Relaxed structures from a DFT study of Al on Ti's site in a stack of amorphous Ta2O5 between TiN(001) electrodes with 5.2 more O per nm²

They can include metastable forms and reference structures, such as a clean host or a free molecule. Learned potentials proposed many of the starting structures, and made any amorphous part.

A periodic cell (AlN65O112Ta40Ti64), relaxed in r2SCAN:
282
Lattice="10.79 0 0 0 10.79 0 -1.1909 1.031 29.9205" pbc="T T T"
Ti 9.661 1.368 0.04
Ti 10.457 7.926 0.021
Ti 7.138 2.926 0.091
Ti 0.614 3.807 0.102
Ti 6.36 7.162 0.088
Ti 1.339 10.45 0.11
N 2.622 4.231 0.224
N 8.415 7.53 0.248
N 7.572 0.89 0.307
N 0.977 1.744 0.299
N 5.072 2.542 0.269
N 9.236 3.36 0.309
N 6.781 5.027 0.29
N 0.106 5.898 0.258
N 4.238 6.747 0.26
N 1.803 8.403 0.29
N 5.951 9.234 0.283
N 10.078 10.035 0.304
N 3.426 0.111 0.393
Ti 5.516 0.496 0.398
N 5.516 0.498 2.337
N 9.67 1.325 2.333
N 7.166 2.978 2.313
N 0.54 3.821 2.299
Ti 2.621 4.227 2.326
N 4.682 4.65 2.304
Ti 6.766 5.067 2.32
N 8.834 5.469 2.326
Ti 0.115 5.894 2.321
N 2.191 6.303 2.311
Ti 4.248 6.707 2.307
N 6.342 7.125 2.293
Ti 8.424 7.534 2.33
N 10.492 7.957 2.304
Ti 1.801 8.368 2.335
N 3.856 8.795 2.337
N 8.005 9.617 2.321
N 1.353 10.451 2.316
Ti 3.389 0.09 2.399
Ti 7.64 0.904 2.394
Ti 0.96 1.749 2.363
N 3.023 2.165 2.384
Ti 5.057 2.62 2.377
Ti 9.245 3.41 2.353
Ti 5.926 9.159 2.375
Ti 10.084 10.03 2.35
Ti 5.527 0.49 4.434
N 2.612 4.235 4.439
N 0.111 5.888 4.438
N 4.27 6.716 4.448
Ti 6.352 7.128 4.438
N 1.775 8.376 4.441
N 7.593 0.91 4.494
Ti 9.653 1.332 4.472
N 0.946 1.74 4.464
Ti 3.033 2.163 4.527
N 5.103 2.575 4.482
Ti 7.169 2.996 4.469
N 9.246 3.403 4.47
Ti 0.527 3.832 4.457
Ti 4.689 4.652 4.456
N 6.758 5.059 4.476
Ti 8.827 5.47 4.455
Ti 2.189 6.304 4.475
N 8.413 7.545 4.457
Ti 10.477 7.946 4.468
Ti 3.86 8.787 4.479
N 5.933 9.202 4.471
Ti 8.003 9.62 4.455
N 10.072 10.04 4.465
Ti 1.36 10.443 4.455
N 3.438 10.866 4.485
Ti 0.074 5.883 6.542
Ti 1.774 8.392 6.531
N 5.525 0.498 6.598
Ti 7.605 0.904 6.603
N 9.655 1.332 6.633
Ti 0.911 1.712 6.56
N 3.032 2.152 6.643
Ti 5.152 2.594 6.597
Ti 9.215 3.411 6.598
N 0.53 3.817 6.587
Ti 2.63 4.242 6.55
N 4.697 4.639 6.609
N 8.82 5.482 6.587
N 2.191 6.301 6.598
Ti 4.316 6.688 6.569
N 6.342 7.13 6.593
Ti 8.374 7.536 6.614
N 10.476 7.966 6.596
N 3.858 8.781 6.589
Ti 5.951 9.206 6.602
N 8.004 9.627 6.602
Ti 10.063 10.056 6.568
N 1.359 10.451 6.594
Ti 3.448 10.862 6.571
N 7.179 2.998 6.653
Ti 6.76 5.087 6.661
N 0.974 1.723 8.613
Ti 3.019 2.139 8.641
N 9.261 3.441 8.634
N 2.622 4.221 8.586
N 0.092 5.895 8.612
N 4.294 6.698 8.643
N 8.366 7.538 8.636
N 1.764 8.359 8.575
N 5.925 9.183 8.59
N 3.445 10.875 8.633
N 7.603 0.914 8.713
N 5.119 2.568 8.692
N 6.741 5.128 8.727
Ti -0.262 7.98 8.733
Ti 3.835 8.723 8.73
N 10.07 10.064 8.664
Ti 0.53 3.848 8.784
Ti 2.181 6.291 8.752
Ti 7.224 3.011 8.943
Ti 1.35 10.451 8.93
Ti 5.518 0.477 8.985
Ti 9.707 1.328 8.98
Al 6.294 7.142 9.047
Ti 8.007 9.628 9.002
Ti 4.613 4.589 9.054
Ti 8.851 5.557 9.131
O 3.634 8.828 10.535
O 0.629 3.748 10.568
O 2.161 6.146 10.639
O -0.305 7.991 10.569
O 7.527 3.155 10.737
O 1.611 10.452 10.689
O 5.246 11.02 10.714
O 10.028 1.5 10.786
O 4.257 4.293 10.8
O 6.178 7.472 10.801
O 7.793 9.509 10.75
O 9.005 5.829 10.89
O 3.202 1.718 11.193
Ta 3.442 10.455 11.425
Ta 0.209 2.581 12.028
Ta 9.86 7.231 12.106
Ta 6.638 8.676 12.15
Ta 3.924 3.074 12.342
Ta 2.191 5.68 12.388
O 5.743 2.746 12.478
Ta 7.542 3.455 12.61
O 9.562 3.483 12.722
O 1.95 3.686 12.678
O 4.76 9.486 12.675
O 8.167 7.729 12.842
O 0.374 6.025 12.851
O 2.902 7.254 13.021
O -0.077 8.731 12.988
O 0.784 1.125 13.133
O 6.94 5.11 13.22
O 2.556 10.039 13.189
O 7.062 10.369 13.178
O 4.055 4.955 13.33
O 5.623 7.54 13.637
O 3.801 2.009 14.037
O 7.753 2.23 14.026
Ta 0.62 10.157 13.962
Ta 3.763 8.582 14.133
O 9.526 10.724 14.131
Ta 5.558 5.758 14.486
Ta 7.813 11.211 14.634
O 1.715 8.502 14.925
O 5.621 3.94 15.343
O 4.173 6.874 15.446
O 4.248 9.749 15.551
O 6.004 1.017 15.714
Ta 4.566 2.411 15.672
O 7.03 6.301 15.784
O 9.726 7.915 15.774
O 7.235 9.643 15.761
O 0.55 10.473 15.863
O 3.092 3.509 16.187
O 0.985 5.804 16.214
O 8.895 1.05 16.514
Ta 0.831 7.637 16.452
Ta 7.978 8.038 16.486
O 0.573 2.703 16.595
Ta 0.075 1.035 17.126
Ta 5.379 10.282 17.066
O 5.738 8.367 17.229
O 4.167 1.32 17.341
Ta 1.758 4.284 17.293
O 2.526 8.001 17.327
O 7.618 3.301 17.464
O 5.301 5.424 17.496
Ta 4.131 6.989 17.54
Ta 7.104 5.109 17.711
O 8.398 6.529 17.852
O 2.888 5.564 18.023
O 8.524 8.972 17.994
O 6.735 11.132 18.215
O 1.549 11.248 18.206
Ta 8.079 1.63 18.289
O 0.107 7.777 18.252
O 4.106 10.063 18.623
O 2.484 2.95 18.749
O 9.878 1.211 18.783
O 0.443 4.39 18.752
Ta 3.102 1.075 19.136
O 4.546 7.506 19.27
Ta 9.34 7.76 19.376
O 7 5.11 19.527
O 7.984 2.401 20.052
O 7.39 7.945 20.157
O 4.651 1.288 20.341
Ta 1.183 3.606 20.296
Ta 3.641 8.828 20.321
O 9.197 6.263 20.455
O 2.527 10.405 20.652
O 1.868 1.819 20.752
O 9.641 9.05 20.792
O 2.379 4.802 20.958
O 2.716 7.477 21.146
O 7.071 10.623 21.131
O -0.467 3.424 21.228
Ta 7.208 6.277 21.176
O 5.331 5.971 21.389
O 4.827 9.244 21.632
Ta 8.489 3.065 21.78
Ta 8.07 9.219 21.841
Ta 5.619 0.873 21.962
O 7.914 4.759 22.214
Ta 3.562 5.906 22.164
O 6.671 2.304 22.318
Ta 2.057 11.515 22.441
O 7.443 7.582 22.631
O 3.969 1.437 22.919
O 3.978 4.329 23.141
O 0.4 11.039 23.075
O 1.808 5.939 23.227
O 9.131 2.132 23.295
O 1.792 2.427 23.327
O 8.776 10.09 23.329
O 4.201 7.27 23.394
O 2.836 9.959 23.441
O 5.816 10.404 23.53
Ta 4.441 9.117 23.767
Ta 3.331 2.952 24.348
Ta 9.68 11.471 24.391
Ta 1.387 5.898 24.975
O 0.46 7.623 25.015
O 5.156 3.045 25.278
O 2.439 4.25 25.351
O -0.256 5.046 25.456
O 0.278 1.364 25.565
O 4.618 8.743 25.613
O 3.008 1.462 25.676
O 8.34 1.223 25.759
O 7.864 4.263 25.869
O 9.564 9.989 25.866
O 5.493 5.921 25.973
O 2.659 6.874 26.026
O 1.327 9.837 26.317
Ta 6.081 4.175 26.362
O 9.212 7.21 26.421
Ta -0.07 8.568 26.53
Ta 9.159 5.422 26.73
Ta 4.342 7.193 26.739
Ta 1.667 11.676 26.817
Ta 8.793 11.199 27.411
O 1.886 2.526 28.043
O 0.792 7.625 28.049
O 5.845 3.74 28.134
O 3.698 5.867 28.136
O 7.635 6.005 28.066
O 7.081 10.717 28.112
O -0.073 11.469 28.14
O 8.552 2.198 28.198
O -0.635 4.835 28.19
O 5.051 8.157 28.197
O 9.365 9.258 28.158
O 2.719 10.552 28.195
Ti 1.856 3.072 29.715
Ti 7.618 6.397 29.774
Ti 1.009 7.412 29.812
Ti 2.688 9.937 29.83
Ti 3.48 5.67 29.868
Ti 6.789 10.672 29.914

A periodic cell (AlN65O112Ta40Ti64), relaxed in r2SCAN:
282
Lattice="10.79 0 0 0 10.79 0 -1.1909 1.031 29.9205" pbc="T T T"
Ti 9.687 1.361 0.044
Ti 10.482 7.917 0.029
Ti 8.007 9.633 0.003
Ti 7.167 2.917 0.095
Ti 0.643 3.802 0.109
Ti 6.385 7.154 0.097
Ti 1.366 10.441 0.111
N 2.65 4.222 0.219
N 7.599 0.882 0.307
N 1.007 1.734 0.302
N 5.1 2.534 0.271
N 9.261 3.352 0.316
N 6.811 5.019 0.295
N 0.132 5.888 0.263
N 4.265 6.739 0.255
N 8.443 7.519 0.253
N 1.831 8.396 0.29
N 5.975 9.224 0.277
N 10.106 10.026 0.305
N 3.455 0.101 0.39
Ti 5.543 0.486 0.397
N 5.544 0.488 2.337
N 9.699 1.313 2.333
N 7.194 2.97 2.318
N 0.569 3.81 2.3
Ti 2.654 4.214 2.33
N 4.713 4.642 2.305
Ti 6.79 5.058 2.323
N 8.862 5.459 2.35
Ti 0.139 5.888 2.325
N 2.22 6.295 2.31
Ti 4.28 6.698 2.301
N 6.37 7.115 2.288
Ti 8.448 7.524 2.332
N 10.52 7.947 2.308
Ti 1.835 8.36 2.332
N 3.885 8.784 2.337
N 8.032 9.606 2.32
N 1.384 10.44 2.316
Ti 3.415 0.084 2.4
Ti 7.672 0.891 2.395
Ti 0.986 1.735 2.362
N 3.054 2.155 2.381
Ti 5.091 2.613 2.372
Ti 9.271 3.406 2.361
Ti 5.947 9.15 2.366
Ti 10.119 10.016 2.353
Ti 5.556 0.478 4.432
N 2.647 4.226 4.433
N 0.149 5.877 4.428
Ti 6.378 7.128 4.42
N 1.808 8.364 4.448
N 7.623 0.898 4.493
Ti 9.683 1.314 4.475
N 0.982 1.726 4.458
Ti 3.075 2.147 4.521
N 5.134 2.568 4.48
Ti 7.189 2.977 4.469
N 9.278 3.384 4.462
Ti 0.575 3.819 4.451
Ti 4.718 4.648 4.46
N 6.788 5.049 4.485
Ti 8.86 5.462 4.51
Ti 2.214 6.299 4.471
N 4.299 6.708 4.456
N 8.443 7.535 4.463
Ti 10.509 7.939 4.469
Ti 3.9 8.778 4.471
N 5.961 9.194 4.475
Ti 8.022 9.605 4.453
N 10.102 10.026 4.465
Ti 1.402 10.425 4.455
N 3.474 10.852 4.491
Ti 0.958 1.689 6.545
Ti 2.674 4.223 6.53
Ti 0.146 5.871 6.513
N 6.372 7.125 6.526
N 5.552 0.505 6.571
Ti 7.627 0.882 6.602
N 9.691 1.304 6.633
N 3.072 2.14 6.64
Ti 5.196 2.584 6.604
N 7.215 2.987 6.644
Ti 9.257 3.341 6.55
N 0.575 3.791 6.569
N 4.734 4.634 6.633
N 8.868 5.458 6.647
N 2.219 6.287 6.578
Ti 4.359 6.684 6.605
Ti 8.369 7.564 6.63
N 10.511 7.953 6.593
Ti 1.825 8.388 6.552
N 3.898 8.768 6.618
N 8.027 9.615 6.611
Ti 10.103 10.046 6.566
N 1.4 10.434 6.595
Ti 3.489 10.854 6.585
Ti 6.762 5.1 6.669
Ti 5.969 9.182 6.655
N 1.019 1.702 8.611
Ti 3.058 2.145 8.646
N 9.31 3.382 8.627
N 2.653 4.2 8.589
N 0.161 5.861 8.6
N 4.174 6.655 8.613
N 8.437 7.546 8.633
N 1.806 8.347 8.579
N 5.918 9.344 8.581
N 3.473 10.894 8.638
N 7.633 0.895 8.716
N 5.158 2.568 8.681
Ti 9.043 5.381 8.672
Ti 2.169 6.261 8.744
Ti -0.25 8.004 8.739
N 10.106 10.035 8.661
Ti 0.619 3.769 8.775
N 6.816 5.07 8.787
Ti 3.964 8.605 8.793
Ti 1.41 10.441 8.912
Ti 5.521 0.493 9.013
Ti 9.732 1.306 8.953
Ti 7.25 2.994 8.984
Ti 4.641 4.63 9.009
Ti 7.969 9.612 8.986
Al 7.191 6.643 9.889
O 0.609 3.749 10.561
O -0.282 7.934 10.565
O 3.661 8.847 10.56
O 2.167 6.11 10.658
O 1.617 10.453 10.68
O 10.034 1.485 10.769
O 7.528 3.114 10.768
O 4.328 4.286 10.764
O 8.648 6.054 10.811
O 7.775 9.46 10.752
O 5.248 11.03 10.757
O 6.111 7.483 10.931
O 3.188 1.751 11.171
Ta 3.428 10.49 11.432
Ta 0.179 2.575 12.016
Ta 9.732 7.243 12.069
Ta 6.596 8.796 12.227
Ta 3.91 3.131 12.309
Ta 2.094 5.702 12.406
O 5.72 2.751 12.505
Ta 7.506 3.467 12.641
O 9.525 3.483 12.697
O 1.918 3.705 12.667
O 4.712 9.553 12.732
O 0.231 6.024 12.777
O 8.089 7.823 12.924
O 2.805 7.273 13.047
O -0.18 8.758 12.956
O 0.747 1.126 13.125
O 6.896 5.14 13.206
O 2.494 10.041 13.181
O 7.025 10.482 13.173
O 4.008 4.994 13.288
O 5.553 7.6 13.667
Ta 0.557 10.149 13.944
O 3.761 2.043 14.013
O 7.727 2.306 14.104
Ta 3.693 8.604 14.144
O 9.473 10.771 14.131
Ta 5.511 5.793 14.475
Ta 7.787 11.274 14.68
O 1.629 8.521 14.921
O 5.542 3.979 15.332
O 4.108 6.872 15.447
O 4.16 9.766 15.568
O 5.94 1.041 15.714
Ta 4.502 2.436 15.654
O 7.185 9.671 15.741
O 6.967 6.32 15.772
O 9.662 7.932 15.777
O 0.48 10.49 15.854
O 3.017 3.519 16.171
O 0.916 5.815 16.212
O 8.834 1.065 16.518
Ta 0.763 7.65 16.455
Ta 7.908 8.06 16.48
O 0.508 2.714 16.607
Ta 0.03 1.037 17.131
Ta 5.317 10.306 17.061
O 5.686 8.388 17.212
O 4.108 1.341 17.335
Ta 1.694 4.295 17.289
O 2.465 8.01 17.315
O 7.566 3.308 17.47
O 5.257 5.443 17.515
Ta 4.072 6.999 17.533
Ta 7.057 5.118 17.726
O 8.338 6.546 17.846
O 2.833 5.575 18.01
O 8.456 8.989 17.99
O 6.675 11.152 18.216
O 1.505 11.266 18.207
Ta 8.025 1.64 18.306
O 0.047 7.803 18.252
O 4.055 10.081 18.617
O 2.435 2.968 18.745
O 9.818 1.188 18.782
O 0.397 4.407 18.761
Ta 3.064 1.094 19.134
O 4.491 7.528 19.259
Ta 9.28 7.781 19.374
O 6.969 5.109 19.539
O 7.953 2.419 20.06
O 7.341 7.956 20.165
O 4.619 1.302 20.333
Ta 1.153 3.626 20.3
Ta 3.598 8.845 20.323
O 9.156 6.276 20.446
O 2.485 10.422 20.647
O 1.843 1.842 20.757
O 9.597 9.059 20.798
O 2.353 4.823 20.954
O 7.053 10.638 21.116
O -0.495 3.435 21.234
Ta 7.181 6.288 21.186
O 2.686 7.495 21.161
O 5.303 5.988 21.379
O 4.797 9.282 21.619
Ta 8.464 3.075 21.794
Ta 8.035 9.236 21.856
Ta 5.596 0.875 21.95
O 7.89 4.769 22.226
Ta 3.54 5.915 22.165
O 6.649 2.305 22.321
Ta 2.037 11.527 22.443
O 7.416 7.59 22.639
O 3.96 1.437 22.919
O 3.969 4.335 23.132
O 0.383 11.048 23.074
O 1.802 5.939 23.237
O 9.115 2.144 23.307
O 1.786 2.434 23.334
O 8.756 10.106 23.334
O 4.188 7.286 23.388
O 2.821 9.97 23.442
O 5.816 10.401 23.516
Ta 4.428 9.129 23.768
Ta 3.336 2.955 24.348
Ta 9.671 11.48 24.401
Ta 1.393 5.896 24.988
O 0.466 7.618 25.022
O 5.159 3.056 25.277
O 2.449 4.248 25.357
O -0.246 5.035 25.462
O 0.279 1.361 25.569
O 4.608 8.753 25.612
O 3.013 1.461 25.67
O 8.34 1.22 25.77
O 7.871 4.259 25.871
O 9.57 9.986 25.868
O 5.51 5.931 25.969
O 2.667 6.867 26.039
O 1.335 9.833 26.313
Ta 6.088 4.182 26.365
O 9.226 7.2 26.43
Ta -0.061 8.566 26.537
Ta 9.171 5.412 26.736
Ta 4.356 7.199 26.74
Ta 1.676 11.671 26.816
Ta 8.81 11.191 27.42
O 1.905 2.518 28.043
O 5.866 3.735 28.136
O 3.726 5.856 28.134
O 7.646 5.993 28.067
O 0.809 7.621 28.051
O 7.102 10.707 28.119
O -0.052 11.46 28.142
O 8.576 2.192 28.202
O -0.622 4.827 28.194
O 5.077 8.145 28.196
O 9.385 9.25 28.162
O 2.739 10.544 28.184
Ti 1.881 3.064 29.715
Ti 7.642 6.387 29.772
Ti 1.035 7.401 29.813
Ti 2.714 9.931 29.82
Ti 3.506 5.66 29.864

A periodic cell (AlN65O112Ta40Ti64), relaxed in r2SCAN:
282
Lattice="10.79 0 0 0 10.79 0 -1.1909 1.031 29.9205" pbc="T T T"
Ti 10.436 7.922 0.045
Ti 7.968 9.64 0.007
Ti 9.64 1.365 0.057
Ti 7.127 2.93 0.117
Ti 0.601 3.797 0.136
Ti 6.356 7.156 0.119
Ti 1.332 10.464 0.141
N 2.612 4.23 0.246
N 7.56 0.888 0.323
N 0.968 1.741 0.312
N 5.057 2.545 0.289
N 9.222 3.356 0.329
N 6.766 5.025 0.311
N 0.093 5.899 0.277
N 4.221 6.746 0.286
N 8.403 7.528 0.261
N 1.798 8.398 0.305
N 5.936 9.231 0.298
N 10.061 10.032 0.314
N 3.412 0.11 0.4
Ti 5.501 0.496 0.416
N 7.149 2.975 2.333
N 0.527 3.82 2.318
Ti 2.613 4.227 2.346
N 4.668 4.65 2.332
N 8.817 5.466 2.342
Ti 0.103 5.893 2.342
N 2.176 6.303 2.337
Ti 4.233 6.712 2.325
N 6.325 7.123 2.318
N 10.481 7.956 2.318
Ti 1.778 8.364 2.331
N 3.842 8.794 2.342
N 7.988 9.615 2.341
N 1.339 10.445 2.328
Ti 3.379 0.083 2.41
N 5.501 0.495 2.357
Ti 7.623 0.907 2.414
N 9.656 1.322 2.351
Ti 0.94 1.746 2.383
N 3.01 2.163 2.403
Ti 5.05 2.61 2.396
Ti 9.223 3.41 2.374
Ti 6.748 5.058 2.351
Ti 8.405 7.526 2.358
Ti 5.919 9.166 2.377
Ti 10.071 10.028 2.361
Ti 5.494 0.469 4.447
N 0.09 5.888 4.445
N 7.574 0.906 4.503
Ti 9.649 1.314 4.497
N 0.934 1.736 4.474
Ti 3.016 2.167 4.54
N 5.084 2.573 4.498
Ti 7.145 2.994 4.499
N 9.23 3.4 4.481
Ti 0.522 3.821 4.47
N 2.595 4.236 4.456
Ti 4.665 4.657 4.489
N 6.734 5.061 4.502
Ti 8.807 5.481 4.475
Ti 2.173 6.307 4.522
N 4.252 6.721 4.495
Ti 6.326 7.137 4.466
N 8.392 7.543 4.477
Ti 10.447 7.959 4.482
N 1.761 8.375 4.471
Ti 3.855 8.779 4.456
N 5.911 9.199 4.495
Ti 7.98 9.608 4.479
N 10.058 10.038 4.474
Ti 1.365 10.443 4.464
N 3.423 10.863 4.52
Ti 0.044 5.891 6.537
N 3.843 8.787 6.547
N 5.502 0.492 6.623
Ti 7.599 0.908 6.597
N 9.645 1.329 6.649
Ti 0.893 1.713 6.557
N 3.007 2.155 6.636
Ti 5.137 2.573 6.604
Ti 9.194 3.417 6.587
N 0.509 3.816 6.596
Ti 2.615 4.261 6.562
N 4.669 4.642 6.643
N 8.792 5.478 6.605
N 2.165 6.311 6.614
Ti 4.271 6.759 6.647
Ti 8.336 7.528 6.609
N 10.437 7.96 6.586
Ti 1.808 8.4 6.634
N 8.001 9.631 6.6
Ti 10.064 10.041 6.575
N 1.352 10.447 6.613
Ti 3.433 10.789 6.648
N 7.16 2.99 6.672
Ti 6.732 5.066 6.671
N 6.304 7.135 6.673
Ti 5.88 9.213 6.7
N 0.957 1.722 8.623
Ti 2.954 2.176 8.613
N 9.247 3.438 8.647
N 2.6 4.221 8.601
N 0.05 5.892 8.638
Ti 2.072 6.28 8.641
N 1.577 8.322 8.562
N 6.084 9.239 8.578
N 3.404 11.003 8.65
N 7.596 0.907 8.721
N 5.106 2.545 8.706
N 6.726 5.104 8.73
N 8.326 7.514 8.651
Ti -0.343 7.979 8.715
N 10.072 10.064 8.657
Ti 0.491 3.839 8.777
N 4.285 6.599 8.802
Ti 5.439 0.444 8.927
Ti 9.731 1.328 8.915
Ti 7.231 2.982 8.899
Al 6.328 7.227 8.92
Ti 7.979 9.687 8.937
Ti 1.382 10.395 8.896
Ti 4.63 4.525 9.006
Ti 8.821 5.522 9.125
O 3.519 8.844 10.372
O 0.63 3.778 10.592
O 2.247 6.141 10.646
Ti 4.057 7.224 10.629
O -0.363 8.005 10.589
O 7.548 3.171 10.73
O 1.59 10.475 10.682
O 5.239 10.975 10.691
O 9.993 1.499 10.788
O 4.295 4.411 10.839
O 5.929 7.472 10.771
O 7.75 9.481 10.761
O 8.994 5.807 10.933
O 3.218 1.741 11.238
Ta 3.425 10.514 11.336
Ta 0.172 2.558 11.98
Ta 9.813 7.214 12.082
Ta 6.698 8.87 12.196
Ta 3.98 3.115 12.341
Ta 2.168 5.631 12.424
O 5.774 2.737 12.457
Ta 7.572 3.493 12.562
O 4.723 9.454 12.56
O 9.573 3.506 12.736
O 1.973 3.703 12.675
O 3.224 7.219 12.663
O 8.141 7.765 12.819
O 0.429 6.108 12.901
O -0.116 8.758 12.983
O 0.808 1.137 13.118
O 2.561 10.036 13.126
O 6.909 5.141 13.158
O 7.028 10.378 13.262
O 4.034 4.938 13.393
O 5.672 7.587 13.639
Ta 0.643 10.158 13.897
O 3.842 2.048 14.042
O 7.758 2.242 13.992
Ta 3.76 8.591 14.1
O 9.539 10.784 14.101
Ta 5.597 5.811 14.466
Ta 7.89 0.51 14.723
O 1.8 8.383 14.782
O 5.678 3.974 15.35
O 4.145 6.891 15.386
O 4.323 9.761 15.446
O 6.043 1.056 15.73
Ta 4.609 2.456 15.665
O 9.728 7.904 15.727
O 7.042 6.317 15.754
O 7.261 9.672 15.766
O 0.574 10.355 15.828
O 3.127 3.535 16.188
O 0.979 5.794 16.182
Ta 0.833 7.628 16.391
O 8.907 1.04 16.474
Ta 7.99 8.053 16.463
O 0.624 2.647 16.562
Ta 5.404 10.312 17.047
Ta 0.134 0.978 17.087
O 5.726 8.383 17.188
O 4.193 1.324 17.321
Ta 1.773 4.28 17.283
O 2.522 8.035 17.252
O 7.643 3.287 17.461
O 5.304 5.466 17.468
Ta 4.125 7.02 17.505
Ta 7.101 5.101 17.686
O 8.39 6.518 17.82
O 2.875 5.591 17.99
O 8.555 8.961 17.972
O 0.117 7.732 18.188
O 6.765 11.124 18.203
O 1.592 11.236 18.157
Ta 8.107 1.63 18.301
O 4.127 10.071 18.594
O 9.914 1.184 18.723
O 2.509 2.954 18.734
O 0.449 4.361 18.729
Ta 3.14 1.082 19.134
O 4.524 7.52 19.237
Ta 9.362 7.723 19.352
O 6.998 5.09 19.497
O 8.021 2.361 20.051
O 7.418 7.914 20.124
O 4.672 1.267 20.327
Ta 1.198 3.602 20.288
Ta 3.647 8.841 20.322
O 9.219 6.224 20.417
O 2.521 10.405 20.61
O 1.895 1.822 20.733
O 9.681 9.014 20.761
O 2.38 4.811 20.95
O 7.095 10.581 21.136
O -0.452 3.401 21.214
Ta 7.213 6.262 21.157
O 2.737 7.491 21.151
O 5.343 5.978 21.375
O 4.825 9.3 21.627
Ta 8.509 3.042 21.8
Ta 8.126 9.201 21.838
Ta 5.628 0.824 21.974
O 7.921 4.737 22.193
Ta 3.567 5.9 22.179
O 6.701 2.253 22.301
Ta 2.059 11.512 22.436
O 7.485 7.56 22.605
O 3.993 1.427 22.909
O 0.4 11.053 23.049
O 3.987 4.328 23.139
O 1.828 5.955 23.232
O 9.149 2.147 23.322
O 1.814 2.419 23.316
O 8.809 10.079 23.319
O 4.234 7.28 23.382
O 2.831 9.96 23.436
O 5.825 10.387 23.558
Ta 4.434 9.117 23.8
Ta 3.34 2.942 24.369
Ta 9.69 11.469 24.43
Ta 1.375 5.905 24.981
O 0.449 7.622 25.024
O 5.157 3.058 25.289
O 2.434 4.242 25.336
O -0.257 5.045 25.476
O 0.297 1.347 25.558
O 4.563 8.742 25.636
O 3.007 1.462 25.686
O 8.355 1.23 25.771
O 7.863 4.261 25.892
O 9.553 9.986 25.876
O 5.489 5.931 26.003
O 2.645 6.853 26.038
O 1.316 9.83 26.332
Ta 6.08 4.183 26.389
O 9.207 7.206 26.437
Ta -0.08 8.563 26.553
Ta 9.156 5.419 26.76
Ta 4.321 7.179 26.786
Ta 1.677 11.665 26.853
Ta 8.794 11.195 27.44
O 1.886 2.524 28.051
O 7.629 5.996 28.084
O 0.786 7.616 28.061
O 7.076 10.713 28.123
O -0.074 11.475 28.145
O 8.538 2.195 28.212
O 5.831 3.739 28.152
O -0.639 4.834 28.214
O 3.679 5.87 28.161
O 5.043 8.157 28.218
O 9.366 9.259 28.172
O 2.718 10.55 28.204
Ti 1.845 3.075 29.729
Ti 7.608 6.394 29.797
Ti 0.994 7.404 29.827
Ti 3.467 5.665 29.907
Ti 2.677 9.934 29.855
